Relaxed structures: R-3c LaAlO3(10-14) on P21/c La2Si2O7(011)

2 cells of LaAlO3(10-14) on 1 of La2Si2O7(011), with [1-210] along [100]; the film is strained by +4.4% and +1.4% in the plane and −1.4% along its normal. The learned potential PET-MAD placed the film on the substrate, for up to three pairs of terminations. DFT then relaxed up to 6 Å on each side of the interface, with the rest of the substrate held and the rest of the film rigid, and the same atoms of each slab alone.

The interface (28 Al, 52 La, 168 O and 24 Si atoms), relaxed in r2SCAN+rVV10:
272
Lattice="5.4243 0 0 -0.0936 15.7818 0 0 0 53.76" pbc="T T F"
La 4.159 8.813 6.759
La 4.361 2.788 6.964
O 2.598 10.458 6.976
O 1.254 2.454 7.192
O -0.059 10.707 7.335
O 0.51 7.665 7.417
O 4.003 0.796 7.577
La 3.93 12.674 7.968
Si 1.398 10.665 8.069
O 2.923 4.249 8.163
O 0.158 4.462 8.234
O 3.037 7.548 8.283
Si 1.486 3.535 8.367
O 5.3 14.545 8.643
Si 1.482 7.847 8.709
O 1.75 12.05 8.8
Si 4.056 15.571 8.825
O 2.789 14.564 8.958
O 1.398 9.43 9.138
La 4.201 5.778 9.609
O 1.453 2.929 9.91
O 0.997 6.945 9.942
O 4.534 12.316 10.055
O 4.272 0.711 10.173
La 1.281 13.653 10.549
O 3.96 10.018 11.129
Si 1.524 3.777 11.296
O 2.748 4.847 11.295
O 3.736 7.356 11.382
Si 4.138 11.605 11.442
O 0.158 4.639 11.576
Si 4.211 0.273 11.723
Si 3.972 8.756 12.119
O 2.79 12.223 12.108
O -0.082 15.005 12.073
O 2.753 15.262 12.15
La 1.401 6.818 12.274
O -0.044 11.924 12.438
O 1.871 2.879 12.588
O 4.497 1.539 12.679
O 5.337 8.669 13.014
O 2.748 8.839 13.222
La 4.075 3.812 13.413
La 1.358 0.878 13.572
La 4.066 13.662 13.846
La 1.349 10.728 14.005
O 2.677 5.701 14.197
O 0.087 5.87 14.404
O 0.927 13.001 14.739
O 3.553 11.661 14.831
O 0.044 2.616 14.98
La 4.023 7.722 15.144
O 2.634 2.317 15.31
Si 1.452 5.784 15.299
O 2.578 15.059 15.268
O -0.011 15.317 15.345
Si 1.214 14.267 15.694
O 5.299 9.881 15.801
Si 1.278 2.92 15.992
O 1.738 7.153 16.099
Si 3.943 10.743 16.095
O 2.71 9.691 16.205
O 1.448 4.509 16.301
La 4.108 0.986 16.785
O 0.888 2.108 17.328
O 1.217 13.835 17.256
O 4.537 7.585 17.37
O 4.113 11.64 17.442
La 1.317 8.707 17.913
O 3.976 5.184 18.397
O 2.715 0.002 18.493
O 3.686 2.54 18.599
Si 1.388 14.732 18.603
Si 4.147 6.773 18.706
O 0.031 15.594 18.897
Si 4.117 11.208 19.004
Si 3.973 3.909 19.399
O 2.79 7.377 19.388
O 5.342 10.158 19.353
O 2.753 10.415 19.43
La 1.401 1.971 19.554
O 5.38 7.077 19.718
O 1.778 13.814 19.868
O 4.404 12.474 19.959
O 5.337 3.823 20.294
O 2.748 3.993 20.502
La 3.982 14.747 20.693
La 1.264 11.813 20.852
La 4.066 8.816 21.126
La 1.349 5.881 21.285
O 2.677 0.854 21.477
O 0.087 1.024 21.684
O 0.927 8.154 22.019
O 3.553 6.814 22.11
O -0.049 13.551 22.26
La 4.023 2.875 22.424
O 2.578 10.213 22.548
Si 1.448 0.937 22.559
O 0 10.469 22.602
O 2.472 13.217 22.709
Si 1.216 9.418 22.971
O 5.276 5.054 23.096
O 1.705 2.344 23.281
O 2.719 4.84 23.384
Si 3.922 5.931 23.401
Si 1.124 13.868 23.355
O 1.345 15.485 23.612
La 4.043 11.864 24.098
O 1.146 8.931 24.515
O 0.593 13.244 24.742
O 4.477 2.652 24.753
O 4.064 6.755 24.803
La 1.176 3.974 24.984
O 2.548 10.905 25.609
O 3.212 13.611 25.7
O 4.231 0.345 25.926
Si 1.336 9.841 25.859
Si 3.893 2.008 26.092
O 0.06 10.822 26.136
O 2.326 2.226 26.319
O 2.456 5.374 26.284
Si 3.904 6.05 26.307
O 5.23 5.163 26.499
Si 3.791 14.695 26.689
La 1.438 12.58 26.879
O 1.676 8.915 27.117
La 0.961 0.599 27.183
O 4.752 2.381 27.416
O 5.116 14.211 27.501
La 1.172 6.863 27.641
O 3.916 7.009 27.619
O 2.717 15.073 27.866
O 2.726 12.374 29.097
O 2.886 4.573 29.177
O 0.089 0.551 29.292
O 5.161 8.604 29.357
La 4.209 2.639 29.787
La 4.036 14.391 29.976
La 4.003 6.592 30.061
O 1.555 6.849 30.078
La 4.039 10.457 30.07
O 1.554 2.465 30.291
Al 1.633 4.285 30.343
Al 1.192 8.636 30.418
O 1.333 10.49 30.367
Al 1.508 12.432 30.429
O 1.455 14.387 30.445
Al 1.407 0.54 30.503
O 5.368 4.584 30.894
O 3.136 0.6 31.184
O 5.21 12.461 31.155
O 2.946 8.632 31.339
O 2.558 4.554 31.837
O 2.567 12.367 31.847
O 0.392 0.582 31.94
O 0.266 8.448 31.928
Al 4.2 0.601 32.83
O 4.249 2.619 32.843
La 1.427 2.568 32.947
Al 4.072 4.534 32.904
O 4.056 6.484 32.85
La 1.416 6.555 32.874
Al 4.121 8.518 32.881
La 1.406 10.464 32.936
O 4.224 10.482 32.906
Al 4.102 12.439 32.862
La 1.411 14.395 32.937
O 4.03 14.404 32.876
O 2.652 0.688 34
O 0.237 4.622 33.969
O 2.598 8.552 34.035
O 0.208 12.51 34.006
O 5.327 0.547 34.407
O 2.951 4.447 34.392
O 5.278 8.396 34.411
O 2.924 12.361 34.387
Al 1.456 0.594 35.521
O 1.285 2.568 35.524
La 4.151 2.567 35.519
Al 1.432 4.54 35.521
O 1.579 6.513 35.517
La 4.136 6.51 35.522
Al 1.409 8.485 35.521
O 1.239 10.459 35.524
La 4.104 10.458 35.519
Al 1.385 12.431 35.521
O 1.532 14.404 35.517
La 4.089 14.401 35.522
O 2.938 0.699 36.715
O 5.373 4.651 36.715
O 2.891 8.59 36.715
O 5.326 12.542 36.715
O 0.229 0.478 36.962
O 2.661 4.43 36.961
O 0.182 8.369 36.962
O 2.614 12.321 36.961
Al 4.167 0.587 38.154
La 1.448 2.557 38.155
O 4.314 2.56 38.15
Al 4.144 4.532 38.154
La 1.416 6.505 38.151
O 3.974 6.506 38.157
Al 4.12 8.478 38.154
La 1.401 10.448 38.155
O 4.268 10.451 38.15
Al 4.098 12.423 38.154
La 1.369 14.396 38.151
O 3.928 14.397 38.157
O 2.684 0.698 39.348
O 0.203 4.637 39.347
O 2.637 8.589 39.348
O 0.156 12.528 39.347
O 5.396 0.477 39.593
O 2.918 4.416 39.595
O 5.349 8.368 39.593
O 2.871 12.307 39.595
Al 1.456 0.579 40.786
O 1.286 2.553 40.79
La 4.151 2.553 40.784
Al 1.432 4.525 40.786
O 1.579 6.498 40.783
La 4.136 6.495 40.788
Al 1.409 8.47 40.786
O 1.239 10.444 40.79
La 4.104 10.443 40.784
Al 1.385 12.416 40.786
O 1.532 14.389 40.783
La 4.09 14.386 40.788
O 3.005 0.653 41.907
O 5.307 4.609 41.906
O 2.958 8.544 41.907
O 5.26 12.5 41.906
O 0.269 0.497 42.284
O 2.621 4.449 42.284
O 0.222 8.388 42.284
O 2.574 12.34 42.284
Al 4.171 0.573 43.419
La 1.437 2.537 43.411
O 4.24 2.544 43.437
Al 4.141 4.52 43.421
La 1.428 6.484 43.404
O 4.048 6.489 43.446
Al 4.125 8.464 43.419
La 1.39 10.428 43.411
O 4.193 10.435 43.437
Al 4.094 12.411 43.421
La 1.381 14.374 43.404
O 4.001 14.38 43.446
O 2.632 0.618 44.429
O 0.256 4.557 44.43
O 2.586 8.508 44.429
O 0.21 12.448 44.43
O 5.377 0.524 45.047
O 5.331 8.415 45.047
O 2.936 4.471 45.05
O 2.89 12.362 45.05
Al 1.664 0.57 45.936
Al 1.223 4.519 45.937
Al 1.617 8.461 45.936
Al 1.176 12.409 45.937
O 1.388 2.534 46.006
O 1.478 6.48 45.998
O 1.341 10.425 46.006
O 1.431 14.371 45.998
La 4.172 2.53 46.124
La 4.115 6.476 46.126
La 4.125 10.421 46.124
La 4.068 14.367 46.126
O 3.122 0.588 47.015
O 5.193 4.532 47.018
O 3.075 8.479 47.015
O 5.146 12.423 47.018

The strained slab of R-3c LaAlO3(10-14) alone (28 Al, 28 La and 84 O atoms), relaxed in r2SCAN+rVV10:
140
Lattice="5.4243 0 0 -0.0936 15.7818 0 0 0 32" pbc="T T F"
O 5.223 0.594 7.133
O 3.095 4.54 7.134
O 5.176 8.485 7.133
O 3.049 12.431 7.134
La 4.17 2.592 8.013
La 4.124 6.537 8.013
La 4.123 10.483 8.013
La 4.078 14.428 8.013
O 1.399 2.589 8.147
O 1.47 6.533 8.141
O 1.352 10.48 8.147
O 1.423 14.424 8.141
Al 1.248 0.61 8.211
Al 1.646 4.551 8.211
Al 1.201 8.501 8.211
Al 1.599 12.442 8.211
O 2.962 0.651 9.093
O 5.354 4.595 9.094
O 2.915 8.542 9.093
O 5.308 12.486 9.095
O 0.287 0.565 9.719
O 2.607 4.515 9.719
O 0.24 8.456 9.719
O 2.56 12.406 9.719
Al 4.169 0.605 10.729
La 1.44 2.586 10.745
O 4.242 2.579 10.693
Al 4.15 4.549 10.727
La 1.43 6.533 10.739
O 4.053 6.525 10.701
Al 4.122 8.496 10.729
La 1.393 10.477 10.745
O 4.195 10.47 10.694
Al 4.103 12.44 10.727
La 1.384 14.423 10.739
O 4.006 14.416 10.701
O 2.644 0.682 11.861
O 0.249 4.621 11.862
O 2.597 8.572 11.861
O 0.202 12.512 11.862
O 5.334 0.523 12.241
O 2.985 4.46 12.24
O 5.288 8.414 12.241
O 2.938 12.351 12.24
Al 1.46 0.596 13.368
O 1.29 2.571 13.371
La 4.155 2.57 13.366
Al 1.436 4.542 13.368
O 1.583 6.515 13.364
La 4.14 6.512 13.369
Al 1.413 8.487 13.368
O 1.243 10.461 13.371
La 4.109 10.46 13.366
Al 1.389 12.433 13.368
O 1.536 14.406 13.364
La 4.094 14.403 13.369
O 2.942 0.701 14.562
O 5.377 4.653 14.562
O 2.895 8.592 14.562
O 5.33 12.544 14.562
O 0.233 0.48 14.809
O 2.665 4.432 14.808
O 0.186 8.371 14.809
O 2.618 12.323 14.808
Al 4.171 0.589 16
La 1.452 2.559 16.002
O 4.319 2.563 15.997
Al 4.148 4.534 16.001
La 1.42 6.508 15.998
O 3.978 6.508 16.004
Al 4.125 8.48 16
La 1.405 10.45 16.002
O 4.272 10.454 15.997
Al 4.102 12.425 16.001
La 1.373 14.398 15.998
O 3.932 14.399 16.004
O 2.688 0.7 17.195
O 0.207 4.639 17.194
O 2.641 8.591 17.195
O 0.16 12.53 17.194
O 5.4 0.479 17.441
O 2.922 4.418 17.442
O 5.354 8.37 17.441
O 2.875 12.309 17.442
Al 1.46 0.581 18.634
O 1.29 2.556 18.637
La 4.155 2.555 18.631
Al 1.436 4.527 18.633
O 1.583 6.5 18.63
La 4.14 6.497 18.635
Al 1.413 8.472 18.634
O 1.243 10.446 18.637
La 4.109 10.445 18.631
Al 1.389 12.418 18.633
O 1.536 14.391 18.63
La 4.094 14.388 18.635
O 3.009 0.655 19.754
O 5.311 4.611 19.753
O 2.962 8.546 19.754
O 5.264 12.502 19.753
O 0.273 0.499 20.131
O 2.625 4.451 20.131
O 0.226 8.39 20.131
O 2.578 12.342 20.131
Al 4.175 0.575 21.266
La 1.441 2.539 21.258
O 4.244 2.546 21.284
Al 4.145 4.522 21.268
La 1.432 6.486 21.251
O 4.052 6.492 21.293
Al 4.129 8.466 21.266
La 1.395 10.43 21.258
O 4.197 10.437 21.284
Al 4.098 12.413 21.268
La 1.385 14.377 21.251
O 4.005 14.382 21.293
O 2.637 0.62 22.276
O 0.26 4.559 22.277
O 2.59 8.511 22.276
O 0.214 12.45 22.277
O 5.381 0.526 22.894
O 2.94 4.473 22.897
O 5.335 8.417 22.894
O 2.894 12.364 22.897
Al 1.668 0.572 23.783
Al 1.227 4.521 23.784
O 1.482 6.483 23.846
Al 1.621 8.463 23.783
Al 1.18 12.412 23.784
O 1.435 14.373 23.846
O 1.392 2.536 23.853
O 1.345 10.427 23.853
La 4.176 2.532 23.971
La 4.119 6.478 23.973
La 4.129 10.423 23.971
La 4.072 14.369 23.973
O 3.126 0.59 24.862
O 5.197 4.535 24.865
O 3.079 8.481 24.862
O 5.15 12.425 24.865

The interface (28 Al, 52 La, 168 O and 24 Si atoms), relaxed in r2SCAN+rVV10:
272
Lattice="5.4243 0 0 -0.0936 15.7818 0 0 0 53.76" pbc="T T F"
La 4.159 8.813 6.691
La 4.361 2.788 6.896
O 2.598 10.458 6.908
O 1.254 2.454 7.124
O 0.51 7.665 7.349
O -0.059 10.707 7.267
O 4.003 0.796 7.509
La 3.93 12.674 7.9
Si 1.398 10.665 8.001
O 2.923 4.249 8.095
O 0.158 4.462 8.166
O 3.037 7.548 8.214
Si 1.486 3.535 8.299
Si 1.482 7.847 8.64
O 5.3 14.545 8.574
O 1.75 12.05 8.732
Si 4.056 15.571 8.757
O 2.789 14.564 8.89
O 1.398 9.43 9.07
La 4.201 5.778 9.541
O 1.453 2.929 9.841
O 0.997 6.945 9.874
O 4.534 12.316 9.987
O 4.272 0.711 10.104
La 1.281 13.653 10.481
O 3.96 10.018 11.061
Si 1.524 3.777 11.228
O 2.748 4.847 11.227
O 3.736 7.356 11.314
Si 4.138 11.605 11.374
O 0.158 4.639 11.508
Si 4.211 0.273 11.655
O 2.79 12.223 12.04
O -0.082 15.005 12.005
Si 3.972 8.756 12.051
O 2.753 15.262 12.082
La 1.401 6.818 12.206
O -0.044 11.924 12.37
O 1.871 2.879 12.519
O 4.497 1.539 12.611
O 5.337 8.669 12.946
O 2.748 8.839 13.153
La 4.075 3.812 13.345
La 1.358 0.878 13.504
La 4.066 13.662 13.778
La 1.349 10.728 13.937
O 2.677 5.701 14.128
O 0.087 5.87 14.336
O 0.927 13.001 14.671
O 3.553 11.661 14.762
O 0.044 2.616 14.912
La 4.023 7.722 15.076
O 2.634 2.317 15.242
Si 1.452 5.784 15.231
O 2.578 15.059 15.2
O -0.011 15.317 15.277
Si 1.214 14.267 15.626
O 5.299 9.881 15.733
Si 1.278 2.92 15.924
O 1.738 7.153 16.031
Si 3.943 10.743 16.027
O 2.71 9.691 16.137
O 1.448 4.509 16.233
La 4.108 0.986 16.717
O 1.217 13.835 17.188
O 0.888 2.108 17.26
O 4.537 7.585 17.302
O 4.113 11.64 17.374
La 1.317 8.707 17.845
O 3.976 5.184 18.329
O 2.715 0.002 18.425
O 3.686 2.54 18.531
Si 1.388 14.732 18.535
Si 4.147 6.773 18.638
O 0.031 15.594 18.829
Si 4.117 11.208 18.936
Si 3.973 3.909 19.331
O 2.79 7.377 19.32
O 5.342 10.158 19.285
O 2.753 10.415 19.362
La 1.401 1.971 19.486
O 5.38 7.077 19.65
O 1.778 13.814 19.799
O 4.404 12.474 19.891
O 5.337 3.823 20.226
O 2.748 3.993 20.433
La 3.982 14.747 20.625
La 1.264 11.813 20.784
La 4.066 8.816 21.058
La 1.349 5.881 21.217
O 2.677 0.854 21.408
O 0.087 1.024 21.616
O 3.553 6.814 22.042
O 0.927 8.154 21.951
O -0.049 13.551 22.192
La 4.023 2.875 22.356
Si 1.449 0.936 22.494
O 2.578 10.213 22.48
O 0 10.479 22.52
O 2.456 13.214 22.682
Si 1.209 9.419 22.889
O 5.29 5.105 23.084
O 1.732 2.329 23.231
O 2.738 4.821 23.303
Si 1.1 13.87 23.3
Si 3.91 5.953 23.359
O 1.33 15.491 23.563
La 3.997 11.818 24.043
O 1.118 8.881 24.402
O 4.559 2.596 24.675
O 0.541 13.279 24.693
O 3.876 6.793 24.765
La 1.276 3.98 24.947
O 2.487 10.865 25.517
O 3.226 13.503 25.75
Si 1.305 9.763 25.754
O 4.114 0.289 25.856
Si 3.966 1.972 26.02
O 0.001 10.73 26.004
O 0.041 5.404 26.216
O 2.425 2.272 26.315
Si 4.017 6.083 26.276
O 2.729 5.133 26.425
Si 3.787 14.648 26.685
La 1.272 12.504 26.79
La 1.125 0.493 26.887
O 1.668 8.823 26.974
O 4.925 2.281 27.291
O 5.185 14.317 27.421
La 1.36 6.756 27.669
O 4.027 6.952 27.664
O 2.758 14.933 27.913
O 0.458 4.73 29.136
O 0.533 12.339 29.134
O 0.623 0.603 29.162
O 0.353 8.434 29.395
La 4.869 2.656 29.672
La 4.657 14.416 29.986
La 4.778 10.419 30.15
O 2.091 6.578 30.185
La 4.547 6.553 30.22
O 1.8 2.687 30.322
Al 1.881 0.548 30.431
Al 1.746 4.594 30.393
O 1.873 10.417 30.421
Al 1.763 12.459 30.436
Al 1.781 8.524 30.485
O 1.83 14.393 30.478
O 3.573 0.7 31.071
O 3.423 12.402 31.202
O 3.444 8.542 31.312
O 3.311 4.546 31.397
O 0.583 4.771 31.719
O 0.8 0.608 31.847
O 0.61 12.412 31.756
O 0.724 8.403 31.931
Al 4.621 0.652 32.806
Al 4.559 12.471 32.837
O 4.416 14.436 32.791
La 1.881 2.649 32.859
O 4.699 2.6 32.909
Al 4.591 4.545 32.866
O 4.398 6.555 32.948
Al 4.548 8.499 32.914
La 1.84 10.489 32.941
O 4.613 10.467 32.873
La 1.869 6.496 32.976
La 1.77 14.429 32.96
O 3.067 0.709 33.972
O 3.021 8.612 34.06
O 3.152 12.375 34.144
O 3.233 4.465 34.213
O 0.532 4.664 34.199
O 0.436 12.572 34.222
O 0.344 0.497 34.377
O 0.283 8.445 34.421
Al 1.877 0.618 35.524
O 1.707 2.592 35.528
La 4.572 2.591 35.522
Al 1.853 4.564 35.524
O 2 6.537 35.521
La 4.557 6.533 35.525
Al 1.83 8.508 35.524
O 1.66 10.483 35.528
La 4.525 10.482 35.522
Al 1.806 12.454 35.524
O 1.953 14.428 35.521
La 4.51 14.424 35.525
O 3.359 0.722 36.718
O 0.369 4.674 36.718
O 3.312 8.613 36.718
O 0.323 12.565 36.718
O 0.65 0.501 36.965
O 3.082 4.453 36.964
O 0.603 8.392 36.965
O 3.035 12.344 36.964
Al 4.588 0.61 38.157
La 1.869 2.58 38.158
O 4.736 2.584 38.153
Al 4.565 4.556 38.157
La 1.837 6.529 38.155
O 4.395 6.53 38.16
Al 4.542 8.501 38.157
La 1.822 10.471 38.158
O 4.689 10.475 38.153
Al 4.519 12.446 38.157
La 1.79 14.42 38.155
O 4.348 14.421 38.16
O 3.105 0.721 39.351
O 0.624 4.66 39.351
O 3.058 8.612 39.351
O 0.577 12.551 39.351
O 0.393 0.5 39.597
O 3.339 4.439 39.598
O 0.346 8.391 39.597
O 3.292 12.33 39.598
Al 1.877 0.603 40.79
O 1.707 2.577 40.793
La 4.572 2.576 40.788
Al 1.853 4.548 40.79
O 2 6.522 40.786
La 4.557 6.518 40.791
Al 1.83 8.493 40.79
O 1.66 10.468 40.793
La 4.526 10.467 40.788
Al 1.806 12.439 40.79
O 1.953 14.413 40.786
La 4.511 14.409 40.791
O 0.306 4.652 41.912
O 0.259 12.543 41.912
O 0.534 0.489 42.098
O 3.248 0.71 42.104
O 0.487 8.379 42.098
O 3.202 8.601 42.104
O 3.047 4.44 42.277
O 3 12.331 42.277
Al 4.607 0.596 43.431
La 1.919 2.528 43.44
O 4.702 2.575 43.445
Al 4.563 4.544 43.429
La 1.871 6.546 43.373
O 4.391 6.512 43.423
Al 4.56 8.487 43.431
La 1.872 10.419 43.44
O 4.655 10.466 43.445
Al 4.516 12.435 43.429
La 1.825 14.437 43.373
O 4.344 14.403 43.423
O 0.69 4.662 44.452
O 0.643 12.553 44.452
O 0.611 0.468 44.571
O 0.565 8.359 44.571
O 3.316 0.681 44.907
O 3.269 8.572 44.907
O 3.394 4.461 45.038
O 3.347 12.352 45.038
Al 1.744 4.581 45.916
Al 1.697 12.472 45.916
Al 1.736 0.558 45.958
O 1.806 2.557 45.963
O 2.032 6.527 46.04
Al 1.69 8.449 45.958
O 1.759 10.448 45.963
O 1.985 14.418 46.04
La 4.697 6.504 46.097
La 4.65 14.395 46.097
La 4.783 2.558 46.166
La 4.737 10.448 46.166
O 0.292 4.57 47.014
O 0.245 12.461 47.014
O 0.291 0.556 47.089
O 0.244 8.447 47.089

The strained slab of R-3c LaAlO3(10-14) alone (28 Al, 28 La and 84 O atoms), relaxed in r2SCAN+rVV10:
140
Lattice="5.4243 0 0 -0.0936 15.7818 0 0 0 32" pbc="T T F"
O 0.287 0.594 7.144
O 0.244 4.606 7.072
O 0.24 8.485 7.144
O 0.197 12.497 7.072
La 4.736 2.606 7.97
La 4.65 6.542 8.046
La 4.688 10.497 7.97
La 4.603 14.433 8.045
O 2.026 6.543 8.097
O 1.98 14.434 8.096
Al 1.739 0.598 8.228
O 1.8 2.618 8.172
Al 1.687 4.617 8.192
Al 1.692 8.489 8.228
O 1.754 10.509 8.172
Al 1.64 12.507 8.192
O 3.391 0.716 9.116
O 3.344 8.608 9.116
O 3.287 4.497 9.223
O 3.239 12.389 9.225
O 0.578 4.721 9.582
O 0.531 12.612 9.581
O 0.701 0.512 9.697
O 0.654 8.404 9.697
Al 4.57 0.633 10.721
La 1.89 2.633 10.71
O 4.697 2.6 10.688
Al 4.571 4.579 10.719
O 4.368 6.559 10.723
Al 4.523 8.524 10.721
La 1.844 10.524 10.71
O 4.65 10.491 10.689
Al 4.524 12.47 10.719
O 4.321 14.45 10.724
La 1.854 6.53 10.779
La 1.807 14.42 10.778
O 3.055 0.75 11.874
O 3.008 8.641 11.874
O 3.209 4.46 12.039
O 3.163 12.351 12.04
O 0.491 4.689 12.053
O 0.445 12.579 12.052
O 0.32 0.531 12.232
O 0.273 8.422 12.232
Al 1.86 0.627 13.367
O 1.69 2.601 13.37
La 4.556 2.6 13.365
Al 1.837 4.573 13.367
O 1.984 6.546 13.363
La 4.541 6.542 13.368
Al 1.814 8.518 13.367
O 1.644 10.492 13.37
La 4.509 10.491 13.365
Al 1.79 12.464 13.367
O 1.937 14.437 13.363
La 4.494 14.433 13.368
O 3.343 0.732 14.56
O 0.353 4.684 14.561
O 3.296 8.622 14.56
O 0.306 12.574 14.561
O 0.634 0.51 14.808
O 3.066 4.463 14.807
O 0.587 8.401 14.808
O 3.019 12.353 14.807
Al 4.572 0.62 16
La 1.853 2.589 16.001
O 4.719 2.593 15.996
Al 4.549 4.565 16
La 1.821 6.538 15.998
O 4.379 6.539 16.003
Al 4.525 8.511 16
La 1.806 10.48 16.001
O 4.673 10.484 15.996
Al 4.502 12.455 16
La 1.774 14.429 15.998
O 4.332 14.43 16.003
O 3.089 0.731 17.194
O 0.608 4.669 17.193
O 3.042 8.621 17.194
O 0.561 12.56 17.193
O 0.377 0.51 17.439
O 3.323 4.448 17.441
O 0.33 8.4 17.439
O 3.276 12.339 17.441
Al 1.861 0.612 18.633
O 1.691 2.586 18.636
La 4.556 2.585 18.63
Al 1.837 4.558 18.632
O 1.984 6.531 18.629
La 4.541 6.527 18.634
Al 1.814 8.503 18.633
O 1.644 10.477 18.636
La 4.509 10.476 18.63
Al 1.79 12.449 18.632
O 1.937 14.422 18.629
La 4.494 14.418 18.634
O 0.29 4.661 19.754
O 0.243 12.552 19.754
O 0.518 0.498 19.941
O 3.232 0.719 19.946
O 0.471 8.389 19.941
O 3.186 8.61 19.946
O 3.031 4.449 20.119
O 2.984 12.34 20.119
La 1.855 6.556 21.216
La 1.809 14.447 21.216
Al 4.591 0.605 21.273
La 1.903 2.537 21.283
O 4.686 2.584 21.287
Al 4.547 4.553 21.272
O 4.375 6.521 21.266
Al 4.544 8.496 21.273
La 1.856 10.428 21.283
O 4.639 10.475 21.287
Al 4.5 12.444 21.272
O 4.328 14.412 21.266
O 0.674 4.671 22.295
O 0.627 12.562 22.295
O 0.595 0.478 22.414
O 0.548 8.368 22.414
O 3.3 0.69 22.75
O 3.253 8.581 22.75
O 3.377 4.47 22.881
O 3.331 12.361 22.881
Al 1.72 0.567 23.801
O 1.79 2.566 23.806
Al 1.728 4.59 23.758
Al 1.673 8.458 23.801
O 1.743 10.457 23.806
Al 1.681 12.481 23.758
O 2.016 6.536 23.883
La 4.681 6.513 23.94
O 1.969 14.427 23.883
La 4.634 14.404 23.94
La 4.767 2.567 24.008
La 4.72 10.458 24.008
O 0.275 0.565 24.932
O 0.276 4.579 24.857
O 0.228 8.456 24.932
O 0.229 12.47 24.857
